Relaxed structures: amorphous SiO2/HfO2 with an oxide layer of 75% Yb and 25% B

Each slab has the added oxide between SiO2 below and HfO2 above. Learned potentials melted, quenched and relaxed it. DFT then relaxed only its middle, for up to 12 steps.

A slab (B2Hf24O108Si24Yb6), relaxed in r2SCAN:
164
Lattice="10.5 0 0 0 10.5 0 0 0 28" pbc="T T F"
O 4.816 9.271 5.174
O 5.303 1.534 5.3
O 2.946 6.941 5.397
O 7.318 10.379 5.385
O 1.127 8.597 5.488
O 5.71 4.229 5.601
Si 5.718 0.02 5.747
O 1.994 0.681 5.817
O 5.503 6.865 5.882
Si 4.252 7.87 5.889
O 0.053 6.23 5.964
O 3.381 3.003 6.148
O 7.854 5.862 6.099
Si 1.434 7.113 6.082
O 9.991 10.393 6.091
Si 5.011 2.874 6.182
O 0.699 2.908 6.257
Si 1.025 9.971 6.316
Si 8.499 0.38 6.397
O 8.59 2.023 6.374
Si 6.28 5.552 6.388
Si 2.096 2.129 6.573
Si 9.253 5.872 6.932
Si 9.8 2.844 7.104
O 5.594 0.103 7.37
O 3.852 8.416 7.356
O 9.397 4.352 7.47
O 5.571 2.79 7.726
O 1.685 7.072 7.702
O 1.512 9.627 7.846
O 8.112 10.235 7.84
O 6.005 5.307 7.989
O 2.183 1.842 8.178
O 9.069 6.907 8.195
Si 2.499 8.381 8.238
O 10.091 1.973 8.441
Si 6.66 10.375 8.552
Si 5.738 3.947 8.865
Si 1.014 2.269 9.236
O 6.278 9.008 9.34
O 1.126 3.894 9.437
O 6.317 1.001 9.633
O 7.149 3.443 9.633
Si 9.381 7.31 9.753
O 2.82 8.21 9.814
O 4.59 3.958 9.969
O 0.218 6.471 10.118
O 9.453 8.958 10.098
Si 1.143 5.182 10.424
O 2.605 5.878 10.446
Si 7.124 2.068 10.515
O 1.086 1.434 10.63
O 8.299 6.677 10.735
O 8.501 1.203 10.838
B 2.846 7.21 10.778
Si 5.982 8.879 10.927
O 3.508 1.945 11.25
Si 8.873 10.089 11.176
O 5.898 7.307 11.26
Si 4.521 3.178 11.393
O 7.371 9.499 11.62
O 6.049 2.49 11.739
O 4.824 9.637 11.707
Si 2.155 1.322 11.885
O 0.738 4.528 11.859
Si 7.198 6.551 11.902
O 3.089 7.471 12.083
O 6.842 5.081 12.308
O 4.161 4.136 12.621
O 9.538 10.033 12.639
O 2.34 10.415 12.597
O 1.663 2.307 13.116
Si 0.804 3.695 13.245
O 7.671 7.376 13.265
Hf 3.743 9.131 13.287
O 9.911 3.088 13.842
Yb 6.099 3.784 13.779
Yb 3.276 5.96 13.77
Hf 7.899 9.459 13.801
O 6.574 0.419 13.951
O 4.935 7.607 14.026
O 1.341 4.773 14.351
O 2.367 7.965 14.457
O 4.885 5.166 14.895
O 7.536 4.957 14.975
Hf 6.428 6.697 15.012
O 4.407 10.242 15.096
O 8.837 0.02 15.198
Si 5.63 0.849 15.202
Yb 0.05 1.161 15.156
O 5.325 2.417 15.233
Yb 9.532 4.599 15.355
O 7.398 8.467 15.537
B 2.032 8.66 15.562
O 1.146 9.726 15.568
O 10.383 3.016 16.541
O 6.334 0.584 16.746
O 2.595 8.378 16.821
O 6.003 6.27 16.918
O 2.849 3.106 17.04
Yb 4.59 4.466 16.998
O 10.296 5.722 16.971
O 2.805 5.667 17.07
Hf 8.19 9.749 17.079
O 10.051 0.55 17.207
O 2.767 0.359 17.448
Yb 4.576 9.645 17.401
Hf 1.297 4.288 17.465
O 9.644 8.497 17.584
Hf 1.056 9.659 17.733
O 6.722 8.777 18.023
O 4.941 2.877 18.435
O 8.104 2.851 18.475
Hf 9.981 6.816 18.64
Hf 6.499 1.704 18.708
Hf 3.043 1.859 18.651
Hf 9.858 1.889 18.69
Hf 2.872 6.917 18.654
Hf 6.226 7.011 18.731
O 4.413 8.117 18.792
O 1.129 2.917 18.921
O 8.165 0.342 19.021
O 1.196 8.069 18.957
O 4.731 0.455 19.139
O 4.603 5.612 19.12
O 8.123 6.144 19.082
O 1.145 5.553 19.152
O 1.014 0.421 19.255
O 2.887 1.581 20.783
O 6.383 1.577 20.784
O 9.887 1.576 20.789
O 2.889 6.831 20.79
O 6.384 6.827 20.793
O 9.884 6.827 20.793
O 2.881 4.304 20.985
O 6.383 4.303 20.984
O 9.887 4.3 20.984
O 6.385 9.55 20.983
O 2.883 9.555 20.988
O 9.884 9.551 20.98
Hf 1.133 0.167 21.27
Hf 4.635 0.165 21.271
Hf 8.134 0.166 21.27
Hf 1.134 5.415 21.277
Hf 4.633 5.417 21.278
Hf 8.136 5.417 21.275
Hf 2.884 2.828 22.37
Hf 6.382 2.83 22.368
Hf 9.885 2.83 22.371
Hf 2.884 8.081 22.375
Hf 6.385 8.079 22.375
Hf 9.885 8.083 22.372
O 1.142 1.535 22.743
O 4.636 1.535 22.742
O 8.127 1.538 22.74
O 1.14 6.787 22.747
O 8.136 6.787 22.748
O 1.132 3.975 22.803
O 4.63 3.975 22.799
O 8.136 3.977 22.795
O 4.635 6.784 22.752
O 1.13 9.228 22.797
O 4.635 9.225 22.796
O 8.135 9.228 22.796

A slab (B2Hf24O108Si24Yb6), relaxed in r2SCAN:
164
Lattice="10.5 0 0 0 10.5 0 0 0 29" pbc="T T F"
O 3.835 1.949 5.348
O 5.42 7.312 5.347
O 4.566 9.791 5.43
O 7.179 9.641 5.508
O 4.214 4.76 5.595
O 2.009 0.063 5.782
O 0.617 8.298 5.838
O 9.753 10.49 5.84
O 2.869 7.014 5.886
Si 5.799 8.831 5.913
Si 3.579 0.453 5.991
O 0.619 5.64 5.974
Si 4.319 6.324 6.09
O 7.817 1.751 6.197
Si 3.627 3.347 6.194
Si 8.202 0.136 6.32
Si 0.658 9.84 6.336
O 2.006 3.444 6.372
Si 1.352 7.005 6.434
O 9.778 3.491 6.482
Si 0.667 4.243 6.804
Si 8.435 2.931 7.182
O 5.976 8.555 7.506
O 3.978 0.544 7.569
O 4.425 3.103 7.59
O 7.401 4.099 7.705
O 4.625 6.351 7.693
O 0.725 9.852 7.945
O 8.092 10.269 7.915
O 1.272 7.04 8.068
Si 4.677 1.736 8.428
O 0.771 4.534 8.403
O 8.822 2.155 8.549
Si 5.634 7.336 8.519
O 6.238 1.427 8.752
Si 7.788 0.97 8.963
O 6.863 6.361 8.969
Si 1.454 5.813 9.127
Si 6.883 4.734 9.175
O 2.91 5.187 9.35
Si 0.614 9.709 9.59
O 4.815 7.997 9.712
O 5.334 4.522 9.777
O 4.025 1.747 9.884
O 10.104 8.469 9.965
O 0.04 0.553 10.261
O 7.726 4.094 10.344
O 7.972 0.628 10.508
Si 3.968 4.917 10.506
O 2.028 9.494 10.499
O 0.987 6.393 10.584
B 5.072 8.316 11
Si 10.134 7.276 11.078
Si 9.354 0.919 11.345
Si 4.186 2.063 11.437
O 9.003 6.244 11.394
O 4.482 9.455 11.474
O 3.666 3.615 11.55
O 3.691 6.026 11.649
O 5.833 7.469 11.745
Si 2.981 10.015 11.75
O 9.558 2.399 11.883
O 3.068 1.098 12.097
Yb 8.691 4.252 12.108
O 5.606 1.949 12.219
O 0.138 7.929 12.509
O 9.24 10.331 12.542
Yb 2.158 7.274 12.679
O 2.591 9.332 13.163
O 1.526 5.369 13.39
Si 5.875 7.369 13.364
Yb 3.558 4.763 13.489
Si 5.978 2.213 13.809
O 7.06 6.314 13.801
O 6.284 8.828 13.832
O 7.353 3.199 13.864
O 4.477 6.712 14.024
Hf 9.596 9.14 13.991
O 4.778 3.211 14.306
O 9.665 4.249 14.457
O 6.05 0.944 14.764
O 0.492 10.203 14.768
O 9.331 7.05 14.898
O 1.811 7.47 15.013
Hf 0.523 5.809 15.102
Si 8.31 3.692 15.174
Si 7.778 6.542 15.292
Yb 2.507 9.775 15.367
O 8.429 9.942 15.402
O 2.97 4.964 15.59
Hf 6.398 9.585 15.671
O 7.722 5.025 15.922
O 4.359 8.748 15.853
O 8.415 2.408 16.148
Hf 3.653 6.873 16.119
O 3.01 1.24 16.201
O 7.018 7.637 16.162
Yb 10.017 0.851 16.298
Yb 3.967 3.169 16.325
O 0.338 5.674 17.045
O 0.692 2.356 17.42
O 5.769 2.829 17.506
O 4.852 6.114 17.459
O 0.908 10.172 17.483
O 6.173 10.417 17.558
O 2.381 7.395 17.733
Hf 7.453 1.752 17.997
Hf 2.37 1.143 18.132
O 8.964 0.386 18.188
O 3.224 9.697 18.198
O 3.198 3.169 18.312
Hf 0.673 6.626 18.72
O 9.719 7.951 18.74
B 2.807 8.401 18.735
O 8.662 3.079 18.842
Hf 10.32 9.758 19.126
Hf 0.049 3.078 19.154
Hf 5.515 6.643 19.231
Hf 5.085 9.933 19.2
Hf 4.907 2.953 19.323
O 4.012 8.006 19.431
O 3.953 1.13 19.485
O 0.956 4.819 19.646
O 1.576 8.431 19.636
O 0.988 1.251 19.718
O 6.44 1.389 19.711
O 6.005 4.747 19.713
O 6.493 8.327 19.668
O 5.211 3.036 21.342
O 10.466 3.02 21.344
O 5.215 6.526 21.343
O 10.47 6.523 21.345
O 5.213 10.024 21.335
O 10.463 10.029 21.338
O 2.49 3.03 21.542
O 7.739 3.03 21.537
O 2.493 6.527 21.538
O 7.745 6.524 21.532
O 2.49 10.028 21.53
O 7.737 10.025 21.541
Hf 1.375 1.278 21.824
Hf 6.627 1.278 21.824
Hf 1.377 4.778 21.83
Hf 6.624 4.778 21.827
Hf 1.377 8.278 21.822
Hf 6.626 8.273 21.823
Hf 3.961 3.029 22.928
Hf 9.211 3.025 22.926
Hf 3.962 6.528 22.928
Hf 9.21 6.524 22.925
Hf 3.961 10.027 22.918
Hf 9.213 10.025 22.923
O 0.004 1.273 23.298
O 2.814 1.276 23.349
O 5.253 1.279 23.291
O 0.004 4.773 23.299
O 5.255 4.781 23.302
O 0.004 8.28 23.292
O 2.814 8.281 23.349
O 5.255 8.278 23.295
O 8.064 1.278 23.351
O 2.813 4.781 23.359
O 8.063 4.778 23.354
O 8.064 8.271 23.351

A slab (B2Hf24O108Si24Yb6), relaxed in r2SCAN:
164
Lattice="10.5 0 0 0 10.5 0 0 0 29" pbc="T T F"
O 3.696 0.195 5.258
O 1.957 2.213 5.296
O 0.95 10.071 5.345
O 6.264 9.827 5.458
O 7.103 7.134 5.632
O 8.821 9.131 5.641
Si 2.177 0.62 5.718
O 6.562 4.452 5.726
O 9.173 5.46 5.722
O 1.336 4.87 5.812
O 0.394 7.495 5.973
Si 5.102 0.3 6.115
O 3.919 3.954 6.071
Si 7.304 8.705 6.086
Si 10.387 9.056 6.129
O 5.554 1.892 6.234
Si 2.313 3.588 6.162
Si 7.601 5.665 6.169
Si 0.138 5.901 6.323
Si 5.445 3.518 6.529
O 2.238 0.575 7.327
O 4.855 10.169 7.599
O 2.057 3.175 7.71
O 6.982 8.707 7.7
O 10.259 9.547 7.672
O 7.612 5.646 7.791
O 0.058 5.784 7.937
O 5.776 3.847 8.119
Si 1.889 1.726 8.394
O 4.657 7.613 8.504
Si 5.565 8.991 8.465
O 0.335 1.472 8.791
Si 6.919 4.729 8.923
O 1.861 7.34 8.899
Si 10.296 10.442 9
Si 0.608 6.36 9.325
Si 3.35 7.574 9.533
O 7.739 3.559 9.654
O 2.674 1.235 9.775
O 6.042 9.552 9.922
O 0.914 9.726 9.926
O 8.986 10.469 9.946
O 9.73 6.97 10.022
O 7.001 5.938 10.094
O 3.389 9.087 10.121
O 1.241 5.282 10.328
Si 2.326 10.256 10.509
O 3.585 6.435 10.653
Si 8.465 6.302 10.796
O 9.206 2.272 11.226
Si 8.177 3.526 11.24
O 3.247 3.859 11.333
Si 2.573 5.277 11.297
Si 8.89 0.705 11.394
Si 5.945 10.266 11.365
O 8.97 4.947 11.515
O 4.751 0.699 11.729
O 7.365 0.41 11.895
O 7.969 7.436 11.897
O 2.191 10.437 12.076
O 6.986 3.364 12.27
Yb 3.169 2.077 12.376
O 5.823 8.934 12.45
O 9.918 0.287 12.608
O 2.058 5.795 12.745
Si 6.609 7.562 12.678
O 1.226 2.3 13.228
Si 10.4 1.567 13.709
O 5.933 6.645 13.685
O 2.569 7.905 13.767
Yb 0.991 9.418 13.778
O 4.617 2.69 13.899
B 2.148 6.6 13.856
O 9.096 2.464 13.968
Yb 6.88 2.316 14.057
Yb 4.34 9.349 14.29
O 2.709 0.076 14.62
O 5.423 0.748 14.89
O 10.101 8.202 14.881
O 0.239 0.564 14.971
B 4.552 1.825 14.957
O 1.677 6.065 15.076
O 8.451 6.069 15.191
Yb 9.414 4.144 15.391
O 7.474 3.398 15.822
Yb 5.92 6.325 15.849
Si 8.955 7.512 15.758
O 4.08 5.36 15.869
O 4.568 8.19 15.925
O 7.526 8.352 15.899
O 3.743 2.17 16.029
Hf 1.919 1.213 16.081
O 0.657 2.933 16.067
Si 2.648 5.836 16.364
O 2.558 10.168 17.343
O 2.608 7.095 17.449
O 9.379 4.636 17.523
O 2.149 4.706 17.463
O 9.162 7.396 17.455
O 5.83 4.578 17.655
O 5.834 2.088 17.772
O 9.272 2.109 17.824
O 5.864 7.184 17.839
O 5.732 9.746 17.816
Hf 4.153 3.288 17.94
Hf 3.985 8.71 17.873
O 2.223 2.157 17.96
Hf 7.533 3.359 17.968
Hf 7.373 8.558 17.981
Hf 0.479 3.368 18.073
O 0.473 10.21 19.096
O 7.777 10.166 19.091
Hf 5.785 0.731 19.243
Hf 9.394 6.128 19.172
Hf 2.225 0.614 19.288
Hf 9.388 0.819 19.339
O 3.96 4.834 19.322
Hf 5.773 5.852 19.313
Hf 2.223 6.106 19.288
O 0.55 4.875 19.438
O 7.631 4.904 19.357
O 3.969 10.105 19.484
O 7.491 2.149 19.731
O 4.141 2.157 19.66
O 0.574 7.315 19.715
O 3.978 7.412 19.651
O 7.644 7.43 19.685
O 0.52 2.18 19.782
O 2.299 0.988 21.359
O 5.804 0.989 21.36
O 9.302 0.988 21.361
O 2.307 6.239 21.36
O 5.808 6.238 21.356
O 9.304 6.237 21.358
O 2.308 3.516 21.56
O 5.809 3.517 21.557
O 9.307 3.516 21.558
O 2.307 8.767 21.554
O 5.805 8.766 21.551
O 9.307 8.766 21.554
Hf 0.556 2.404 21.845
Hf 4.059 2.406 21.844
Hf 7.557 2.404 21.846
Hf 0.557 7.655 21.841
Hf 4.056 7.655 21.839
Hf 7.556 7.654 21.839
Hf 2.308 4.99 22.946
Hf 5.809 4.993 22.944
Hf 9.307 4.99 22.946
Hf 2.305 10.242 22.944
Hf 5.805 10.239 22.943
Hf 9.305 10.241 22.944
O 0.553 1.036 23.318
O 4.053 1.037 23.316
O 7.554 1.037 23.32
O 0.557 6.285 23.314
O 4.059 6.287 23.313
O 7.556 6.289 23.317
O 0.556 3.844 23.373
O 4.06 3.846 23.37
O 7.557 3.847 23.37
O 0.555 9.095 23.366
O 4.056 9.095 23.367
O 7.553 9.096 23.363

A slab (B2Hf24O108Si24Yb6), relaxed in r2SCAN:
164
Lattice="10.5 0 0 0 10.5 0 0 0 29" pbc="T T F"
O 8.274 3.358 5.206
O 6.327 1.685 5.287
O 5.627 4.313 5.521
O 10.084 5.055 5.615
O 4.597 10.316 5.647
O 1.891 0.118 5.746
Si 6.782 3.162 5.778
O 0.167 2.249 5.921
O 9.786 10.264 6.047
Si 9.652 3.538 6.062
O 1.067 7.062 6.068
O 9.02 7.674 6.088
O 7.184 9.766 6.15
Si 5.993 0.391 6.215
O 3.271 8.268 6.287
Si 0.534 0.724 6.45
O 3.303 5.57 6.363
Si 10.114 6.482 6.426
Si 3.222 9.884 6.368
Si 8.67 9.215 6.578
Si 4.653 4.762 6.787
Si 2.508 6.942 6.78
O 6.888 3.154 7.406
O 4.352 3.371 7.624
O 9.363 3.619 7.645
O 5.704 0.952 7.739
O 5.41 5.811 7.753
O 3.261 10.345 7.92
O 9.987 6.098 8.018
O 0.81 0.624 8.079
Si 5.638 2.513 8.212
O 8.748 9.251 8.2
O 2.224 7.022 8.372
Si 9.175 4.836 8.684
O 6.569 7.898 8.697
O 7.698 5.417 8.948
Si 2.168 0.381 8.969
Si 6.348 6.304 8.953
Si 7.586 9.019 9.312
O 2.511 1.915 9.526
O 2.716 4.587 9.469
O 5.891 2.777 9.741
Si 2.214 6.137 9.755
O 9.622 4.149 10.057
O 5.547 6.177 10.312
O 2.163 9.95 10.278
Si 2.593 3.25 10.425
O 0.712 6.064 10.369
O 3.03 6.67 11.015
Si 0.139 4.758 11.145
Si 5.547 2.912 11.299
O 3.913 3.086 11.406
O 1.325 3.655 11.393
Si 5.934 5.877 11.843
O 6.125 4.267 11.935
Si 2.09 9.934 11.945
O 6.099 1.568 11.976
O 7.413 6.49 12.043
O 0.517 9.665 12.237
O 9.821 5.188 12.44
Si 3.2 7.046 12.597
O 2.995 8.68 12.554
O 2.632 0.772 12.655
O 7.956 10.194 12.727
O 4.791 6.525 12.805
Si 8.603 6.056 13.088
Si 6.821 0.737 13.206
Hf 9.597 9.358 13.534
O 9.198 7.473 13.561
O 2.299 6.404 13.77
Yb 3.725 2.026 14.049
O 5.591 0.156 14.094
O 7.567 1.872 14.15
O 8.026 5.105 14.227
O 5.521 3.088 14.391
O 0.96 9.097 14.816
B 6.755 2.708 14.854
B 2.11 8.911 15.248
O 3.19 3.997 15.311
O 9.091 10.196 15.266
Yb 1.442 5.211 15.616
O 3.26 8.71 15.77
O 3.622 1.289 15.987
Yb 5.177 4.62 15.984
O 7.055 3.171 16.125
O 10.421 3.785 16.083
Yb 4.995 10.034 16.053
Yb 8.627 5.025 16.248
O 10.227 6.521 16.22
O 6.707 6.143 16.315
O 7.019 9.172 16.667
Si 8.432 9.985 16.672
O 8.39 0.899 17.571
O 1.869 6.118 17.685
O 1.576 0.896 17.809
O 5.343 0.851 17.794
O 4.781 6.1 17.815
O 9.318 9.125 17.753
Hf 3.323 1.928 17.89
O 5.059 3.433 17.902
Yb 10.441 2.405 17.965
O 1.879 3.439 17.975
Hf 6.602 7.297 17.96
Hf 10.486 7.362 17.997
O 4.926 8.678 17.974
O 8.496 3.698 18.114
O 8.524 6.546 18.128
O 1.635 8.639 18.113
Hf 6.858 2.286 18.24
Hf 3.303 7.475 18.438
Hf 1.55 10.165 19.448
O 3.429 0.702 19.498
Hf 1.692 4.797 19.484
Hf 5.006 4.784 19.516
O 10.493 6.027 19.516
Hf 5.238 10.093 19.494
O 10.292 0.829 19.59
Hf 8.615 5.051 19.567
O 6.679 5.967 19.57
Hf 8.727 10.126 19.552
O 6.963 0.806 19.703
O 6.923 8.734 19.782
O 10.447 3.575 19.911
O 3.324 6.038 19.853
O 3.385 3.478 19.974
O 6.737 3.451 19.95
O 3.42 8.765 20.003
O 10.341 8.777 19.987
O 1.647 4.693 21.603
O 5.149 4.697 21.605
O 8.64 4.698 21.605
O 1.647 9.942 21.599
O 5.148 9.946 21.6
O 8.639 9.946 21.6
O 1.65 2.167 21.794
O 5.152 2.169 21.8
O 8.65 2.17 21.798
O 1.65 7.416 21.796
O 5.15 7.418 21.8
O 8.649 7.419 21.798
Hf 3.401 3.282 22.085
Hf 6.9 3.287 22.089
Hf 10.401 3.282 22.086
Hf 3.402 8.531 22.083
Hf 6.899 8.536 22.086
Hf 10.4 8.53 22.082
Hf 1.65 0.695 23.181
Hf 5.151 0.696 23.185
Hf 8.649 0.697 23.184
Hf 1.65 5.945 23.186
Hf 5.151 5.947 23.19
Hf 8.648 5.948 23.189
O 3.399 1.841 23.611
O 6.901 1.844 23.612
O 10.402 1.842 23.611
O 3.4 4.651 23.559
O 6.898 4.653 23.567
O 10.399 4.652 23.557
O 3.399 7.093 23.613
O 6.901 7.095 23.614
O 10.401 7.093 23.611
O 3.399 9.9 23.554
O 6.898 9.902 23.561
O 10.398 9.901 23.551

A slab (B2Hf24O108Si24Yb6), relaxed in r2SCAN:
164
Lattice="10.5 0 0 0 10.5 0 0 0 29" pbc="T T F"
O 10.432 10.447 5.134
O 2.629 0.649 5.234
O 0.204 5.222 5.232
O 7.85 9.579 5.257
O 0.784 2.546 5.412
O 2.8 4.302 5.351
O 8.093 5.905 5.423
O 5.471 4.987 5.463
O 6.049 7.687 5.616
O 9.876 7.841 5.585
O 5.212 10.276 5.63
Si 1.084 0.961 5.715
Si 1.238 4.073 5.813
Si 9.383 9.387 5.827
O 4.524 2.376 5.947
Si 6.55 6.152 5.93
Si 9.622 6.257 5.932
Si 4.257 4.004 6.046
Si 6.425 9.243 6.015
Si 4.026 0.804 6.103
O 1.032 0.646 7.303
O 1.184 4.244 7.425
O 9.28 9.691 7.432
O 6.723 6.075 7.524
O 3.598 0.367 7.636
O 4.113 4.438 7.604
O 9.85 6.064 7.551
O 6.734 9.429 7.617
Si 2.177 0.593 8.425
Si 0.467 5.274 8.445
Si 8.024 10.09 8.38
O 7.815 1.216 8.471
O 5.628 2.714 8.75
Si 6.967 5.523 9.025
Si 4.618 4.011 9.066
O 7.761 4.039 9.141
O 1.568 6.274 9.114
Si 7.141 2.481 9.24
O 2.409 1.806 9.413
O 1.328 9.996 9.366
O 10.277 4.402 9.563
O 5.515 5.221 9.637
O 8.877 9.691 9.759
O 7.659 6.539 10.125
O 3.524 3.812 10.233
Si 10.491 9.538 10.194
Si 1.45 6.851 10.622
O 0.311 8.001 10.557
O 7.184 2.097 10.814
Si 3.094 2.335 10.784
O 4.559 1.586 11.094
Yb 9.261 4.567 11.301
O 2.907 7.073 11.276
O 0.672 5.733 11.601
O 0.029 10.328 11.629
Si 7.072 6.861 11.693
O 5.504 7.206 11.652
Si 5.927 2.09 11.864
O 3.877 9.398 11.854
O 2.326 1.978 12.119
Si 4.077 7.85 12.156
O 7.59 5.514 12.432
O 7.829 8.105 12.447
O 5.749 3.498 12.553
O 9.223 3.095 12.73
B 1.169 5.869 12.935
O 6.057 0.898 12.963
Yb 3.616 0.494 13.073
Si 0.09 10.24 13.203
O 1.225 7.133 13.387
O 1.477 4.733 13.557
B 9.05 2.233 13.708
O 4.064 7.718 13.794
O 9.894 1.084 13.863
O 9.893 8.919 13.889
Si 8.308 8.338 13.993
O 1.526 10.332 14.003
Yb 6.685 4.383 14.164
O 8.054 2.359 14.663
O 8.312 6.98 14.849
O 7.571 9.561 14.756
Hf 6.405 0.688 14.936
O 5.391 5.763 14.929
O 4.551 0.028 15.036
O 2.83 2.352 15.082
O 5.588 2.647 15.199
Si 4.32 6.917 15.223
Hf 0.991 7.658 15.297
Hf 0.981 1.342 15.453
Hf 1.86 4.45 15.476
O 2.774 6.336 15.489
O 0.232 3.127 15.626
O 0.168 5.949 15.783
Si 4.207 2.534 16.033
O 3.826 4.032 16.535
O 4.748 7.885 16.501
O 9.927 0.773 16.69
O 9.969 8.314 16.678
O 2.022 8.541 16.731
Hf 8.872 6.502 16.781
O 7.226 0.805 16.88
Yb 8.706 2.633 16.86
O 7.86 4.717 16.917
Yb 3.675 9.861 17.001
O 1.971 0.876 17.07
O 4.536 1.468 17.228
O 1.659 4.596 17.432
O 7.547 8.056 17.387
Hf 8.654 9.805 17.459
O 5.091 5.897 18.393
O 10.173 2.728 18.527
Hf 3.498 4.58 18.469
O 10.066 6.207 18.468
Hf 5.917 7.795 18.477
O 5.191 9.71 18.478
Yb 0.967 8.075 18.553
Hf 0.834 0.946 18.692
Hf 6.042 1.221 18.693
O 7.456 2.68 18.654
Hf 6.63 4.532 18.802
O 10.143 9.844 18.832
Hf 0.468 4.498 18.921
O 5.021 3.268 18.954
O 2.247 3.02 19.226
O 2.303 6.202 19.161
O 2.215 9.897 19.204
O 7.601 10.265 19.178
O 7.499 6.328 19.296
O 6.17 8.195 20.563
O 0.999 1.117 20.809
O 1.035 4.658 20.841
O 6.296 4.7 20.82
O 1.009 8.022 20.832
O 6.332 1.175 20.933
O 3.598 4.679 20.935
O 3.521 8.141 20.876
O 3.538 1.023 21.021
Hf 2.698 2.887 21.163
O 8.793 4.38 21.225
Hf 2.491 6.341 21.181
Hf 2.409 9.837 21.245
Hf 7.524 9.836 21.169
Hf 7.734 6.206 21.352
O 8.769 8.231 21.396
O 8.844 0.747 21.821
Hf 7.645 2.684 22.311
Hf 5.008 8.114 22.29
Hf 10.372 4.565 22.409
Hf 5.127 4.815 22.444
Hf 10.43 7.907 22.447
Hf 5.06 0.928 22.543
Hf 0.105 1.228 22.542
O 4.284 2.892 22.613
O 1.368 2.891 22.688
O 6.356 6.644 22.726
O 6.303 9.651 22.738
O 1.178 6.317 22.751
O 3.864 6.432 22.779
O 9.238 6.257 22.87
O 0.776 9.802 22.895
O 3.753 9.774 22.852
O 6.816 4.17 23.23
O 9.455 2.837 23.251
O 6.585 1.618 23.55

A slab (B2Hf24O108Si24Yb6), relaxed in r2SCAN:
164
Lattice="10.5 0 0 0 10.5 0 0 0 29" pbc="T T F"
O 8.019 7.15 5.283
O 6.321 9.27 5.389
O 5.318 6.712 5.535
O 8.17 0.663 5.739
O 4.869 4.063 5.676
O 5.598 1.404 5.911
O 0.346 6.641 5.931
Si 6.573 7.713 5.861
O 3.066 2.214 6.089
Si 6.651 0.181 6.175
O 2.818 5.676 6.182
O 0.367 1.914 6.327
Si 4.449 5.534 6.276
Si 9.285 6.987 6.322
Si 4.62 2.615 6.408
O 8.524 3.012 6.508
Si 9.27 1.555 6.604
O 1.88 10.378 6.654
Si 1.857 1.486 6.886
Si 1.638 6.504 6.932
O 9.398 8.479 6.974
O 8.886 5.684 7.204
O 2.342 7.92 7.252
O 6.735 7.722 7.481
Si 8.494 4.187 7.62
O 6.513 10.289 7.774
O 9.37 0.597 7.927
O 4.791 5.529 7.871
Si 1.972 9.331 7.887
O 4.869 2.918 8.01
Si 9.541 9.507 8.23
O 7.057 4.287 8.321
O 1.124 5.967 8.399
O 2.27 1.735 8.474
O 9.59 3.572 8.649
Si 6.81 8.898 8.591
Si 5.484 4.293 8.665
O 0.569 9.319 8.723
O 3.149 9.835 8.879
O 8.341 9.046 9.196
Si 2.93 0.79 9.632
O 5.977 8.576 9.935
Si 1.097 5.755 10.016
O 4.35 1.302 10.248
Si 9.525 3.556 10.255
O 5.422 4.323 10.253
O 2.403 4.922 10.554
O 10.28 4.958 10.598
O 10.258 2.264 10.819
O 7.992 3.502 10.763
O 1.928 0.786 10.889
O 1.046 7.1 10.949
Si 6.549 3.899 11.331
O 6.46 0.175 11.417
Si 6.267 9.027 11.501
Si 5.245 1.196 11.582
Si 0.943 1.727 11.784
O 5.861 2.624 12.11
Si 2.449 4.526 12.146
O 7.522 8.389 12.248
O 1.734 3.072 12.297
O 6.751 5.096 12.34
B 0.92 6.944 12.32
O 4.797 8.917 12.25
O 4.306 0.901 12.921
O 3.827 4.455 12.939
O 1.619 5.813 12.923
O 0.381 0.87 12.991
O 0.167 7.731 13.105
Si 4.187 9.789 13.505
Yb 8.604 7.519 13.79
Si 6.774 5.308 13.935
O 2.68 9.438 13.888
O 6.281 6.808 14.135
Yb 4.519 2.876 14.171
O 8.349 5.34 14.425
Yb 0.773 10.016 14.407
O 5.187 9.731 14.74
O 6.118 4.104 14.789
O 2.457 3.609 15.069
Yb 2.316 5.766 15.213
O 9.504 8.992 15.254
Yb 5.654 8.001 15.689
O 1.06 1.267 15.878
O 3.806 1.669 15.933
Si 2.302 2.314 16.015
O 0.64 6.568 16.003
O 7.652 2.007 16.1
O 3.992 6.733 16.066
O 7.812 7.637 16.114
Yb 8.053 3.999 16.203
B 8.986 8.338 16.313
O 2.209 2.762 17.598
O 9.599 2.939 17.608
O 6.503 5.088 17.576
O 9.487 8.157 17.589
O 5.829 0.029 17.787
O 2.323 5.399 17.77
O 9.258 5.501 17.81
O 2.274 7.965 17.834
O 9.319 0.288 17.861
Hf 7.483 1.393 17.912
O 5.755 2.576 17.871
O 5.776 7.699 17.889
O 2.33 0.269 18.007
Hf 0.617 6.724 17.977
Hf 4.154 1.373 18.115
Hf 0.496 1.458 18.085
Hf 3.888 6.794 18.122
Hf 7.62 6.689 18.19
Hf 5.909 4.013 19.276
Hf 2.328 4.052 19.323
Hf 9.433 4.07 19.323
O 7.697 2.939 19.35
Hf 2.259 9.32 19.371
Hf 5.839 9.278 19.384
Hf 9.344 9.421 19.374
O 3.986 2.914 19.484
O 0.496 8.196 19.536
O 7.66 8.195 19.511
O 0.648 2.885 19.587
O 4.034 8.235 19.585
O 0.609 5.442 19.725
O 4.208 5.437 19.652
O 0.531 0.225 19.798
O 4.202 0.213 19.806
O 7.561 0.176 19.798
O 7.588 5.465 19.84
O 2.361 4.311 21.448
O 9.366 4.315 21.45
O 2.356 9.562 21.443
O 5.866 9.563 21.444
O 9.361 9.565 21.443
O 5.856 4.313 21.45
O 2.365 1.591 21.631
O 5.859 1.591 21.636
O 9.362 1.59 21.636
O 2.362 6.837 21.641
O 5.861 6.839 21.638
O 9.36 6.84 21.639
Hf 0.613 0.471 21.923
Hf 4.111 0.473 21.922
Hf 7.611 0.474 21.924
Hf 0.611 5.721 21.933
Hf 4.111 5.72 21.933
Hf 7.61 5.723 21.93
Hf 2.364 3.055 23.029
Hf 5.86 3.056 23.031
Hf 9.364 3.056 23.029
Hf 2.361 8.306 23.027
Hf 5.862 8.308 23.027
Hf 9.361 8.311 23.028
O 0.615 1.906 23.45
O 0.616 4.349 23.407
O 4.107 4.347 23.407
O 7.611 4.349 23.401
O 0.61 9.601 23.398
O 4.109 9.597 23.39
O 7.613 9.603 23.399
O 4.111 1.903 23.456
O 7.611 1.909 23.452
O 0.609 7.159 23.456
O 4.113 7.157 23.459
O 7.61 7.16 23.456
